Relaxed structures from a DFT study of interstitial F at the coincidence interface of B20 CoSi(001) with Ta-terminated WC-type TaN(0001)

They can include metastable forms and reference structures, such as a clean host or a free molecule. Learned potentials proposed many of the starting structures, and made any amorphous part.

A slab (Co80FN63Si80Ta84, net moment 0.7 μB), relaxed in r2SCAN with the first 74 atoms held:
308
Lattice="8.7644 0 0 -4.3822 17.5288 0 0 0 33.45" pbc="T T F"
N 7.292 2.448 13.733
N 1.429 2.474 13.706
N 4.379 2.505 13.719
N -0.018 4.941 13.67
N 2.913 4.954 13.697
N 5.825 4.983 13.695
N -1.473 7.415 13.727
N 1.437 7.44 13.696
N 0.001 9.927 13.716
N 5.828 0.007 13.765
N 4.38 7.473 13.751
N 2.921 9.933 13.775
N 5.842 9.959 13.778
N -1.463 12.439 13.833
N 1.44 12.474 13.785
N 0.008 15.025 13.794
N -1.473 17.503 13.765
N 4.363 17.49 13.776
N 4.381 12.469 13.867
N -2.93 14.991 13.857
N 2.909 14.967 13.851
Ta 2.89 1.722 15.095
Ta 7.297 4.138 15.067
Ta 2.886 6.648 15.109
Ta -1.422 9.074 15.103
Ta 0.023 1.628 15.238
Ta 1.437 4.118 15.25
Ta 4.364 4.226 15.189
Ta 0.008 6.552 15.202
Ta 2.894 11.606 15.223
Ta -1.439 14.159 15.224
Ta -0.01 16.723 15.237
Ta 2.881 16.682 15.194
Ta 5.803 1.726 15.277
Ta 5.821 6.644 15.283
Ta 1.441 9.048 15.258
Ta 4.381 9.159 15.267
Ta 0.008 11.543 15.253
Ta 1.414 14.095 15.29
Ta 5.857 11.592 15.386
Ta 4.412 14.145 15.418
Ta -2.922 16.674 15.365
Co 3.571 2.941 17.19
Co 7.95 3.071 17.195
Co 3.635 7.631 17.232
Co -0.873 7.708 17.216
Si 7.155 0.812 17.318
Si 2.756 5.24 17.264
Si 7.116 5.425 17.272
Si 2.671 0.666 17.35
Si 2.774 9.882 17.358
Si -1.777 9.964 17.398
Co 3.743 12.031 17.443
Co -0.918 12.128 17.419
Co -0.904 16.055 17.429
Co 3.705 16.214 17.409
Si 2.769 14.113 17.507
Si 1.381 12.011 17.594
Si -1.949 14.087 17.613
Si 1.373 16.198 17.593
Si 1.377 7.549 17.685
Si 1.378 2.992 17.815
Si 5.741 3.105 17.772
Co 0.522 5.383 17.993
Co 4.878 5.384 18.036
Si 5.742 7.591 17.963
Co 0.504 9.844 18.002
Co 4.888 0.867 18.053
Co 0.491 0.895 18.177
Co 0.541 14.1 18.211
Si -3.023 16.18 18.212
Co 4.858 9.792 18.264
Si 5.747 11.91 18.281
Co 4.791 14.097 18.467
F -2.932 14.953 5.191
Ta -0.007 1.61 6.526
Ta 2.908 1.61 6.524
Ta 5.832 1.62 6.52
Ta 1.45 4.124 6.501
Ta 4.369 4.126 6.5
Ta 7.296 4.126 6.499
Ta -0.009 6.638 6.506
Ta 2.911 6.638 6.507
Ta 5.832 6.636 6.507
Ta -1.468 9.143 6.529
Ta 1.452 9.147 6.523
Ta 4.37 9.143 6.533
Ta -2.932 16.677 6.549
Ta -0.01 11.648 6.557
Ta 2.915 11.648 6.561
Ta 5.834 11.615 6.567
Ta -1.437 14.118 6.562
Ta 1.452 14.14 6.571
Ta 4.339 14.117 6.566
Ta 0.01 16.649 6.552
Ta 2.892 16.649 6.555
N 1.449 2.453 7.986
N 4.373 2.453 7.984
N 7.292 2.452 7.984
N -0.011 4.963 7.971
N 2.911 4.964 7.972
N 5.832 4.964 7.971
N -1.471 7.473 7.984
N 1.451 7.473 7.982
N 4.372 7.474 7.987
N -0.009 9.975 8.009
N 2.913 9.976 8.012
N 5.833 9.981 8.016
N -1.463 12.476 8.031
N 1.453 12.473 8.037
N 4.366 12.477 8.035
N -2.932 14.971 8.007
N -0.009 14.964 8.029
N 2.913 14.964 8.032
N -1.477 17.477 8.007
N 1.451 17.469 8.013
N 4.377 17.477 8.009
Ta -0.011 1.62 9.413
Ta 2.909 1.621 9.409
Ta 5.832 1.62 9.41
Ta 1.45 4.128 9.388
Ta 4.371 4.129 9.387
Ta 7.292 4.128 9.385
Ta -0.01 6.635 9.391
Ta 2.912 6.636 9.393
Ta 5.832 6.636 9.396
Ta -1.47 9.141 9.417
Ta 1.453 9.14 9.416
Ta 4.373 9.143 9.425
Ta -0.008 11.643 9.449
Ta -2.932 16.643 9.443
Ta -0.013 16.642 9.439
Ta 2.915 16.641 9.444
Ta 2.913 11.643 9.455
Ta 5.834 11.648 9.458
Ta -1.471 14.143 9.459
Ta 1.452 14.141 9.463
Ta 4.374 14.143 9.467
N 7.291 2.449 10.849
N 1.445 2.458 10.849
N 4.374 2.459 10.848
N -0.008 4.96 10.831
N 2.909 4.96 10.834
N 5.829 4.967 10.834
N -1.474 7.462 10.848
N 1.449 7.469 10.845
N 4.376 7.471 10.855
N -0.004 9.97 10.874
N 2.915 9.971 10.885
N 5.831 9.979 10.888
N -1.473 12.476 10.917
N 1.454 12.476 10.91
N 4.378 12.479 10.928
N -2.933 14.976 10.924
N -0.01 14.977 10.911
N 2.917 14.971 10.92
N -1.476 17.474 10.883
N 1.45 17.481 10.882
N 4.375 17.474 10.89
Ta -0.015 1.619 12.31
Ta 2.909 1.627 12.287
Ta 5.83 1.63 12.315
Ta 1.448 4.129 12.284
Ta 4.371 4.137 12.279
Ta 7.288 4.126 12.26
Ta -0.012 6.624 12.28
Ta 2.912 6.63 12.275
Ta 5.829 6.634 12.301
Ta -1.472 9.128 12.298
Ta 1.455 9.131 12.316
Ta 4.377 9.138 12.333
Ta -0.007 11.636 12.346
Ta 2.911 16.648 12.345
Ta -0.01 16.66 12.341
Ta 2.917 11.637 12.357
Ta 5.835 11.64 12.387
Ta -1.468 14.144 12.374
Ta 1.453 14.145 12.371
Ta 4.375 14.142 12.409
Ta -2.934 16.648 12.37
Co 2.654 4.356 19.347
Co 7.028 4.38 19.321
Si 3.552 2.197 19.438
Si 7.912 2.226 19.433
Si 3.534 6.64 19.415
Si -0.826 6.657 19.399
Co -1.703 8.825 19.434
Co 2.612 8.778 19.385
Co 2.62 17.487 19.428
Si -0.8 11.05 19.539
Co -1.684 17.503 19.516
Si 3.517 11.028 19.581
Co 2.609 13.116 19.56
Si -0.813 15.351 19.624
Si 3.489 15.406 19.643
Co -1.706 13.165 19.66
Si 0.515 4.418 20.174
Si 4.902 4.427 20.192
Si 0.511 8.826 20.219
Si 0.512 0.044 20.336
Si 4.908 0.025 20.289
Co 1.409 2.175 20.325
Co 5.784 2.165 20.295
Co 1.398 6.554 20.294
Co 5.794 6.571 20.284
Si 4.909 8.813 20.31
Co 1.401 10.928 20.433
Si 0.52 13.178 20.375
Co 5.796 10.949 20.456
Si 4.9 13.184 20.495
Co -2.975 15.337 20.508
Co 1.39 15.303 20.483
Co 3.605 3.116 21.577
Co 7.964 3.119 21.563
Si 2.715 5.241 21.618
Si 7.094 5.247 21.612
Co -0.774 7.483 21.579
Co 3.588 7.477 21.587
Si 2.715 0.881 21.702
Si 7.08 0.88 21.689
Si -1.646 9.621 21.706
Si 2.711 9.599 21.711
Co -0.769 11.866 21.736
Co 3.561 11.852 21.727
Co -0.77 16.271 21.731
Co 3.569 16.282 21.72
Si -1.661 14.022 21.821
Si 2.706 14.009 21.801
Si 1.337 3.065 22.448
Si 5.727 3.064 22.451
Co 0.468 5.298 22.491
Co 4.853 5.295 22.5
Si 1.352 7.429 22.463
Si 5.732 7.422 22.464
Co 0.463 0.926 22.564
Co 4.855 0.926 22.567
Co 0.472 9.659 22.578
Co 4.852 9.661 22.586
Si 1.346 11.799 22.585
Si 5.732 11.803 22.59
Si -3.056 16.218 22.582
Si 1.341 16.217 22.578
Co 0.476 14.056 22.673
Co 4.844 14.052 22.666
Co 2.653 4.368 23.777
Co 7.039 4.372 23.778
Co -1.725 8.723 23.819
Co 2.656 8.729 23.844
Co 2.655 0.002 23.862
Co 7.036 0.005 23.873
Si 3.545 2.248 23.881
Si 7.924 2.247 23.88
Si -0.829 6.597 23.873
Si 3.55 6.599 23.874
Co -1.724 13.123 23.925
Co 2.641 13.125 23.924
Si -0.828 10.97 23.962
Si 3.545 10.965 23.969
Si -0.845 15.384 23.98
Si 3.542 15.386 23.979
Si 0.52 0.068 24.746
Si 4.906 0.072 24.747
Co 1.411 2.214 24.706
Co 5.794 2.216 24.709
Si 0.53 4.433 24.675
Si 4.915 4.433 24.676
Co 1.414 6.571 24.697
Co 5.798 6.573 24.7
Si 0.537 8.793 24.724
Si 4.921 8.793 24.729
Co 1.409 10.95 24.792
Co 5.803 10.938 24.775
Si 0.528 13.186 24.808
Si 4.91 13.184 24.796
Co 1.414 15.347 24.792
Co -2.975 15.359 24.795
Co 3.551 3.151 25.977
Co 7.933 3.15 25.977
Co -0.827 7.499 25.988
Co 3.558 7.495 25.992
Co -0.832 11.875 26.069
Co 3.552 11.88 26.066
Co -0.831 16.305 26.055
Co 3.543 16.301 26.061
Si 2.675 0.93 26.285
Si 7.056 0.928 26.283
Si 2.676 5.28 26.251
Si 7.059 5.279 26.251
Si -1.699 9.63 26.303
Si 2.685 9.63 26.298
Si -1.698 14.047 26.33
Si 2.678 14.043 26.342
Co 0.489 5.333 26.816
Co 4.872 5.332 26.817
Co 0.488 0.984 26.856
Co 4.871 0.987 26.858
Si 1.312 3.145 26.866
Si 5.694 3.146 26.87
Si 1.319 7.485 26.881
Si 5.699 7.485 26.887
Co 0.494 9.693 26.872
Co 4.879 9.689 26.881
Si 1.319 11.889 26.948
Si 5.69 11.876 26.946
Co 0.488 14.11 26.917
Co 4.875 14.111 26.91
Si -3.072 16.304 26.932
Si 1.307 16.302 26.941

A slab (Co80FN63Si80Ta84, net moment 2.1 μB), relaxed in r2SCAN with the first 74 atoms held:
308
Lattice="8.7644 0 0 -4.3822 17.5288 0 0 0 33.45" pbc="T T F"
N 7.292 2.448 13.733
N 1.429 2.474 13.706
N 4.379 2.505 13.719
N -0.018 4.941 13.67
N 2.913 4.954 13.697
N 5.825 4.983 13.695
N -1.473 7.415 13.727
N 1.437 7.44 13.696
N 0.001 9.927 13.716
N 5.828 0.007 13.765
N 4.38 7.473 13.751
N 2.921 9.933 13.775
N 5.842 9.959 13.778
N -1.463 12.439 13.833
N 1.44 12.474 13.785
N 0.008 15.025 13.794
N -1.473 17.503 13.765
N 4.363 17.49 13.776
N 4.381 12.469 13.867
N -2.93 14.991 13.857
N 2.909 14.967 13.851
Ta 2.89 1.722 15.095
Ta 7.297 4.138 15.067
Ta 2.886 6.648 15.109
Ta -1.422 9.074 15.103
Ta 0.023 1.628 15.238
Ta 1.437 4.118 15.25
Ta 4.364 4.226 15.189
Ta 0.008 6.552 15.202
Ta 2.894 11.606 15.223
Ta -1.439 14.159 15.224
Ta -0.01 16.723 15.237
Ta 2.881 16.682 15.194
Ta 5.803 1.726 15.277
Ta 5.821 6.644 15.283
Ta 1.441 9.048 15.258
Ta 4.381 9.159 15.267
Ta 0.008 11.543 15.253
Ta 1.414 14.095 15.29
Ta 5.857 11.592 15.386
Ta 4.412 14.145 15.418
Ta -2.922 16.674 15.365
Co 3.571 2.941 17.19
Co 7.95 3.071 17.195
Co 3.635 7.631 17.232
Co -0.873 7.708 17.216
Si 7.155 0.812 17.318
Si 2.756 5.24 17.264
Si 7.116 5.425 17.272
Si 2.671 0.666 17.35
Si 2.774 9.882 17.358
Si -1.777 9.964 17.398
Co 3.743 12.031 17.443
Co -0.918 12.128 17.419
Co -0.904 16.055 17.429
Co 3.705 16.214 17.409
Si 2.769 14.113 17.507
Si 1.381 12.011 17.594
Si -1.949 14.087 17.613
Si 1.373 16.198 17.593
Si 1.377 7.549 17.685
Si 1.378 2.992 17.815
Si 5.741 3.105 17.772
Co 0.522 5.383 17.993
Co 4.878 5.384 18.036
Si 5.742 7.591 17.963
Co 0.504 9.844 18.002
Co 4.888 0.867 18.053
Co 0.491 0.895 18.177
Co 0.541 14.1 18.211
Si -3.023 16.18 18.212
Co 4.858 9.792 18.264
Si 5.747 11.91 18.281
Co 4.791 14.097 18.467
F 1.453 0.777 5.007
Ta -0.001 1.597 6.49
Ta 2.901 1.598 6.488
Ta 5.832 1.596 6.529
Ta 1.45 4.15 6.516
Ta 4.363 4.11 6.502
Ta 7.302 4.109 6.501
Ta -0.013 6.642 6.506
Ta 2.915 6.642 6.508
Ta 5.832 6.636 6.499
Ta -1.472 9.153 6.527
Ta 1.452 9.151 6.524
Ta 4.374 9.153 6.531
Ta -2.933 16.648 6.524
Ta -0.012 11.65 6.551
Ta 2.916 11.65 6.555
Ta 5.833 11.655 6.559
Ta 1.452 14.131 6.57
Ta -1.474 14.155 6.572
Ta 4.375 14.154 6.576
Ta 0.008 16.621 6.571
Ta 2.895 16.62 6.574
N 4.367 2.444 7.971
N 7.297 2.443 7.971
N 1.449 2.452 7.978
N -0.012 4.962 7.973
N 2.912 4.963 7.974
N 5.832 4.959 7.964
N -1.472 7.472 7.98
N 1.451 7.476 7.982
N 4.373 7.474 7.983
N -0.01 9.979 8.008
N 2.915 9.98 8.012
N 5.833 9.982 8.013
N -1.472 12.48 8.036
N 1.453 12.476 8.036
N 4.375 12.48 8.04
N -2.932 14.98 8.033
N -0.01 14.969 8.045
N 2.914 14.968 8.049
N -1.468 17.468 8.012
N 1.451 17.469 8.027
N 4.368 17.468 8.014
Ta -0.012 1.619 9.402
Ta 2.911 1.62 9.398
Ta 5.832 1.619 9.411
Ta 1.45 4.127 9.389
Ta 4.372 4.127 9.385
Ta 7.292 4.125 9.383
Ta -0.011 6.636 9.391
Ta 2.913 6.637 9.393
Ta 5.832 6.635 9.392
Ta -1.471 9.142 9.415
Ta 1.452 9.142 9.415
Ta 4.374 9.143 9.423
Ta -0.01 11.644 9.446
Ta -2.932 16.643 9.442
Ta -0.011 16.644 9.448
Ta 2.915 11.644 9.453
Ta 5.834 11.646 9.458
Ta -1.472 14.144 9.466
Ta 1.452 14.141 9.465
Ta 4.374 14.143 9.475
Ta 2.913 16.643 9.453
N 7.293 2.448 10.847
N 1.445 2.457 10.844
N 4.372 2.458 10.847
N -0.009 4.96 10.831
N 2.91 4.96 10.834
N 5.829 4.966 10.832
N -1.474 7.461 10.846
N 1.449 7.469 10.845
N 4.376 7.471 10.854
N -0.005 9.97 10.873
N 2.915 9.971 10.885
N 5.831 9.977 10.888
N -1.473 12.474 10.919
N 1.454 12.476 10.91
N 4.378 12.478 10.93
N -2.933 14.979 10.93
N -0.009 14.976 10.917
N 2.916 14.97 10.926
N -1.477 17.477 10.883
N 1.45 17.484 10.889
N 4.376 17.477 10.89
Ta -0.015 1.62 12.308
Ta 2.909 1.628 12.284
Ta 5.83 1.631 12.315
Ta 1.448 4.129 12.283
Ta 4.371 4.136 12.278
Ta 7.288 4.126 12.259
Ta -0.012 6.624 12.28
Ta 2.912 6.63 12.274
Ta 5.829 6.634 12.3
Ta -1.472 9.127 12.297
Ta 1.456 9.131 12.315
Ta 4.377 9.137 12.332
Ta -0.007 11.636 12.345
Ta 2.911 16.648 12.347
Ta -0.01 16.66 12.343
Ta 2.917 11.637 12.357
Ta 5.835 11.64 12.387
Ta -1.468 14.144 12.376
Ta 1.453 14.145 12.372
Ta 4.375 14.142 12.411
Ta -2.934 16.649 12.37
Co 2.654 4.357 19.347
Co 7.028 4.38 19.321
Si 3.552 2.197 19.438
Si 7.912 2.226 19.433
Si 3.535 6.64 19.416
Si -0.826 6.657 19.399
Co -1.703 8.825 19.434
Co 2.612 8.778 19.385
Co 2.62 17.488 19.428
Si -0.8 11.05 19.539
Co -1.684 17.503 19.516
Si 3.517 11.028 19.581
Co 2.609 13.116 19.56
Si -0.813 15.351 19.624
Si 3.489 15.406 19.643
Co -1.706 13.165 19.66
Si 0.515 4.417 20.173
Si 4.902 4.428 20.192
Si 0.512 8.826 20.218
Si 0.512 0.044 20.337
Si 4.908 0.025 20.289
Co 1.41 2.175 20.325
Co 5.784 2.165 20.295
Co 1.397 6.553 20.295
Co 5.795 6.571 20.284
Si 4.909 8.813 20.31
Co 1.401 10.927 20.433
Si 0.52 13.179 20.376
Co 5.796 10.949 20.456
Si 4.9 13.183 20.494
Co -2.974 15.337 20.508
Co 1.391 15.303 20.483
Co 3.605 3.117 21.577
Co 7.964 3.119 21.563
Si 2.715 5.241 21.618
Si 7.094 5.247 21.612
Co -0.773 7.483 21.58
Co 3.588 7.477 21.588
Si 2.715 0.881 21.702
Si 7.08 0.88 21.69
Si -1.645 9.623 21.705
Si 2.711 9.599 21.712
Co -0.768 11.864 21.736
Co 3.562 11.852 21.728
Co -0.77 16.271 21.731
Co 3.57 16.282 21.72
Si -1.66 14.022 21.821
Si 2.706 14.009 21.801
Si 1.337 3.064 22.448
Si 5.727 3.064 22.451
Co 0.469 5.299 22.49
Co 4.853 5.295 22.5
Si 1.353 7.43 22.464
Si 5.731 7.421 22.463
Co 0.463 0.926 22.564
Co 4.855 0.926 22.567
Co 0.472 9.659 22.578
Co 4.854 9.661 22.586
Si 1.346 11.8 22.585
Si 5.733 11.803 22.59
Si -3.055 16.218 22.582
Si 1.341 16.217 22.578
Co 0.477 14.057 22.673
Co 4.844 14.052 22.666
Co 2.652 4.368 23.777
Co 7.04 4.373 23.778
Co -1.726 8.723 23.817
Co 2.656 8.729 23.844
Co 2.656 0.002 23.862
Co 7.036 0.005 23.873
Si 3.545 2.248 23.881
Si 7.924 2.247 23.88
Si -0.829 6.597 23.873
Si 3.55 6.6 23.874
Co -1.724 13.123 23.926
Co 2.642 13.125 23.923
Si -0.828 10.971 23.962
Si 3.545 10.965 23.969
Si -0.844 15.384 23.98
Si 3.542 15.386 23.979
Si 0.52 0.068 24.746
Si 4.907 0.072 24.747
Co 1.411 2.214 24.706
Co 5.794 2.216 24.71
Si 0.53 4.433 24.675
Si 4.916 4.433 24.677
Co 1.415 6.57 24.698
Co 5.798 6.574 24.7
Si 0.537 8.793 24.724
Si 4.921 8.793 24.73
Co 5.805 10.937 24.774
Co 1.409 10.95 24.792
Si 0.528 13.186 24.808
Si 4.91 13.184 24.796
Co 1.415 15.347 24.793
Co -2.975 15.359 24.795
Co 7.933 3.15 25.977
Co 3.551 3.151 25.977
Co -0.827 7.5 25.987
Co 3.559 7.495 25.992
Co -0.832 11.875 26.069
Co 3.552 11.88 26.066
Co -0.831 16.305 26.055
Co 3.543 16.301 26.061
Si 2.675 0.93 26.284
Si 7.056 0.928 26.284
Si 2.676 5.28 26.252
Si 7.059 5.279 26.251
Si -1.699 9.63 26.307
Si 2.686 9.63 26.298
Si -1.698 14.047 26.329
Si 2.678 14.043 26.342
Co 0.489 5.333 26.816
Co 4.872 5.333 26.817
Co 0.488 0.984 26.856
Co 4.87 0.987 26.858
Si 1.312 3.145 26.866
Si 5.694 3.146 26.87
Si 1.319 7.485 26.881
Si 5.699 7.485 26.888
Co 0.494 9.693 26.872
Co 4.878 9.689 26.881
Si 1.319 11.889 26.948
Si 5.69 11.875 26.946
Co 0.489 14.11 26.916
Co 4.876 14.111 26.91
Si -3.072 16.304 26.932
Si 1.307 16.302 26.941

A slab (Co80FN63Si80Ta84, net moment 2.7 μB), relaxed in r2SCAN with the first 74 atoms held:
308
Lattice="8.7644 0 0 -4.3822 17.5288 0 0 0 33.45" pbc="T T F"
N 7.292 2.448 13.733
N 1.429 2.474 13.706
N 4.379 2.505 13.719
N -0.018 4.941 13.67
N 2.913 4.954 13.697
N 5.825 4.983 13.695
N -1.473 7.415 13.727
N 1.437 7.44 13.696
N 0.001 9.927 13.716
N 5.828 0.007 13.765
N 4.38 7.473 13.751
N 2.921 9.933 13.775
N 5.842 9.959 13.778
N -1.463 12.439 13.833
N 1.44 12.474 13.785
N 0.008 15.025 13.794
N -1.473 17.503 13.765
N 4.363 17.49 13.776
N 4.381 12.469 13.867
N -2.93 14.991 13.857
N 2.909 14.967 13.851
Ta 2.89 1.722 15.095
Ta 7.297 4.138 15.067
Ta 2.886 6.648 15.109
Ta -1.422 9.074 15.103
Ta 0.023 1.628 15.238
Ta 1.437 4.118 15.25
Ta 4.364 4.226 15.189
Ta 0.008 6.552 15.202
Ta 2.894 11.606 15.223
Ta -1.439 14.159 15.224
Ta -0.01 16.723 15.237
Ta 2.881 16.682 15.194
Ta 5.803 1.726 15.277
Ta 5.821 6.644 15.283
Ta 1.441 9.048 15.258
Ta 4.381 9.159 15.267
Ta 0.008 11.543 15.253
Ta 1.414 14.095 15.29
Ta 5.857 11.592 15.386
Ta 4.412 14.145 15.418
Ta -2.922 16.674 15.365
Co 3.571 2.941 17.19
Co 7.95 3.071 17.195
Co 3.635 7.631 17.232
Co -0.873 7.708 17.216
Si 7.155 0.812 17.318
Si 2.756 5.24 17.264
Si 7.116 5.425 17.272
Si 2.671 0.666 17.35
Si 2.774 9.882 17.358
Si -1.777 9.964 17.398
Co 3.743 12.031 17.443
Co -0.918 12.128 17.419
Co -0.904 16.055 17.429
Co 3.705 16.214 17.409
Si 2.769 14.113 17.507
Si 1.381 12.011 17.594
Si -1.949 14.087 17.613
Si 1.373 16.198 17.593
Si 1.377 7.549 17.685
Si 1.378 2.992 17.815
Si 5.741 3.105 17.772
Co 0.522 5.383 17.993
Co 4.878 5.384 18.036
Si 5.742 7.591 17.963
Co 0.504 9.844 18.002
Co 4.888 0.867 18.053
Co 0.491 0.895 18.177
Co 0.541 14.1 18.211
Si -3.023 16.18 18.212
Co 4.858 9.792 18.264
Si 5.747 11.91 18.281
Co 4.791 14.097 18.467
F 7.294 5.812 4.985
Ta -0.013 1.62 6.526
Ta 2.911 1.595 6.525
Ta 5.835 1.62 6.525
Ta 1.469 4.106 6.522
Ta 4.354 4.107 6.523
Ta 7.293 4.133 6.473
Ta -0.02 6.632 6.472
Ta 2.912 6.627 6.512
Ta 5.842 6.632 6.475
Ta 1.443 9.141 6.527
Ta 4.381 9.141 6.531
Ta -1.471 9.176 6.545
Ta -0.007 16.633 6.547
Ta 2.913 11.649 6.551
Ta -0.006 11.654 6.557
Ta 5.83 11.654 6.563
Ta -1.471 14.141 6.565
Ta 1.453 14.144 6.565
Ta 4.372 14.143 6.571
Ta -2.935 16.632 6.551
Ta 2.912 16.637 6.55
N 1.449 2.446 7.991
N 4.372 2.446 7.991
N 7.293 2.456 7.974
N -0.007 4.96 7.966
N 2.911 4.96 7.983
N 5.828 4.961 7.968
N -1.471 7.478 7.977
N 1.447 7.468 7.968
N 4.376 7.468 7.972
N -0.008 9.98 8.013
N 2.914 9.976 8.006
N 5.831 9.981 8.018
N -1.471 12.479 8.039
N 1.453 12.476 8.034
N 4.373 12.477 8.041
N -2.933 14.972 8.042
N -0.009 14.972 8.036
N 2.914 14.972 8.04
N -1.472 17.469 8.014
N 1.452 17.473 8.011
N 4.371 17.472 8.014
Ta -0.012 1.617 9.412
Ta 2.91 1.617 9.411
Ta 5.833 1.619 9.411
Ta 1.449 4.126 9.393
Ta 4.372 4.127 9.394
Ta 7.293 4.126 9.377
Ta -0.01 6.635 9.38
Ta 2.912 6.636 9.392
Ta 5.832 6.636 9.385
Ta -1.47 9.142 9.419
Ta 1.453 9.141 9.414
Ta 4.373 9.142 9.421
Ta -0.008 11.645 9.448
Ta -2.933 16.642 9.449
Ta -0.009 16.644 9.44
Ta 2.912 16.643 9.444
Ta 2.914 11.643 9.451
Ta 5.833 11.646 9.46
Ta -1.471 14.144 9.464
Ta 1.453 14.144 9.46
Ta 4.373 14.143 9.473
N 7.291 2.451 10.848
N -0.01 4.961 10.827
N 2.909 4.962 10.837
N 5.831 4.968 10.831
N -1.473 7.46 10.843
N 1.448 7.468 10.842
N 1.445 2.456 10.851
N 4.375 2.458 10.852
N 4.377 7.47 10.852
N -0.003 9.97 10.875
N 2.915 9.971 10.883
N 5.83 9.977 10.889
N -1.473 12.475 10.919
N 1.454 12.477 10.909
N 4.377 12.478 10.93
N -2.934 14.976 10.93
N -0.008 14.978 10.913
N 2.916 14.972 10.922
N -1.475 17.474 10.886
N 1.45 17.483 10.885
N 4.374 17.475 10.892
Ta -0.015 1.62 12.31
Ta 2.909 1.627 12.288
Ta 5.83 1.631 12.315
Ta 1.447 4.129 12.285
Ta 4.371 4.137 12.28
Ta 7.288 4.126 12.258
Ta -0.012 6.624 12.277
Ta 2.912 6.631 12.274
Ta 5.829 6.634 12.298
Ta -1.471 9.127 12.297
Ta 1.456 9.13 12.315
Ta 4.377 9.137 12.332
Ta -0.006 11.636 12.345
Ta 2.91 16.648 12.345
Ta -0.01 16.66 12.341
Ta 2.917 11.637 12.356
Ta 5.835 11.64 12.388
Ta -1.467 14.144 12.376
Ta 1.453 14.145 12.37
Ta 4.375 14.142 12.411
Ta -2.934 16.648 12.371
Co 2.654 4.357 19.347
Co 7.028 4.379 19.321
Si 3.553 2.198 19.438
Si 7.911 2.226 19.433
Si 3.536 6.639 19.417
Si -0.828 6.656 19.399
Co -1.706 8.826 19.432
Co 2.614 8.778 19.385
Co 2.62 17.488 19.428
Si -0.797 11.049 19.536
Co -1.684 17.502 19.517
Si 3.515 11.03 19.581
Co 2.608 13.117 19.561
Si -0.812 15.351 19.624
Si 3.489 15.407 19.643
Co -1.706 13.161 19.663
Si 0.515 4.417 20.173
Si 4.902 4.428 20.193
Si 0.512 8.825 20.216
Si 0.512 0.045 20.337
Si 4.908 0.026 20.29
Co 1.41 2.176 20.324
Co 5.784 2.165 20.296
Co 1.397 6.553 20.294
Co 5.794 6.572 20.285
Si 4.908 8.811 20.311
Co 1.399 10.925 20.436
Si 0.521 13.182 20.38
Co 5.797 10.948 20.452
Si 4.899 13.185 20.495
Co -2.972 15.337 20.51
Co 1.392 15.306 20.481
Co 3.604 3.117 21.577
Co 7.964 3.119 21.562
Si 2.715 5.241 21.619
Si 7.094 5.247 21.611
Co -0.771 7.484 21.579
Co 3.586 7.477 21.589
Si 2.714 0.881 21.703
Si 7.08 0.881 21.69
Si -1.645 9.621 21.703
Si 2.714 9.6 21.713
Co -0.77 11.857 21.729
Co 3.563 11.852 21.728
Co -0.771 16.271 21.731
Co 3.57 16.283 21.72
Si -1.658 14.021 21.824
Si 2.706 14.01 21.801
Si 1.337 3.065 22.448
Si 5.727 3.064 22.451
Co 0.468 5.3 22.489
Co 4.852 5.295 22.5
Si 1.353 7.43 22.463
Si 5.731 7.421 22.463
Co 0.463 0.926 22.565
Co 4.855 0.927 22.567
Co 0.471 9.666 22.576
Co 4.856 9.661 22.586
Si 1.346 11.805 22.585
Si 5.732 11.804 22.592
Si -3.055 16.219 22.584
Si 1.341 16.218 22.579
Co 0.481 14.06 22.668
Co 4.843 14.054 22.666
Co 2.651 4.369 23.777
Co 7.039 4.374 23.778
Co -1.726 8.724 23.816
Co 2.653 8.731 23.845
Co 2.656 0.002 23.863
Co 7.036 0.007 23.873
Si 3.545 2.249 23.881
Si 7.924 2.248 23.881
Si -0.829 6.598 23.873
Si 3.549 6.601 23.873
Co -1.726 13.126 23.928
Co 2.644 13.126 23.924
Si -0.83 10.974 23.964
Si 3.544 10.965 23.969
Si -0.843 15.382 23.981
Si 3.542 15.387 23.98
Si 0.52 0.069 24.746
Si 4.906 0.072 24.747
Co 1.411 2.215 24.707
Co 5.793 2.217 24.71
Si 0.529 4.434 24.675
Si 4.915 4.434 24.677
Co 1.413 6.572 24.697
Co 5.797 6.575 24.7
Si 0.536 8.796 24.725
Si 4.921 8.794 24.73
Co 5.803 10.935 24.775
Co 1.408 10.954 24.791
Si 0.527 13.19 24.805
Si 4.91 13.184 24.797
Co -2.977 15.361 24.796
Co 1.414 15.35 24.796
Co 3.551 3.152 25.976
Co 7.933 3.151 25.978
Co -0.828 7.502 25.987
Co 3.558 7.496 25.991
Co -0.832 11.877 26.07
Co 3.553 11.88 26.067
Co -0.831 16.305 26.055
Co 3.544 16.302 26.062
Si 2.675 0.931 26.284
Si 7.056 0.929 26.284
Si 2.676 5.281 26.25
Si 7.058 5.281 26.251
Si -1.701 9.632 26.31
Si 2.684 9.632 26.298
Si -1.697 14.048 26.325
Si 2.679 14.043 26.34
Co 0.488 5.335 26.816
Co 4.872 5.334 26.817
Co 0.488 0.986 26.856
Co 4.87 0.988 26.858
Si 1.311 3.147 26.866
Si 5.694 3.148 26.87
Si 1.318 7.487 26.88
Si 5.698 7.486 26.888
Co 0.493 9.695 26.871
Co 4.877 9.688 26.883
Si 1.319 11.891 26.947
Si 5.69 11.874 26.947
Co 0.489 14.111 26.916
Co 4.877 14.112 26.91
Si -3.071 16.306 26.932
Si 1.307 16.304 26.942
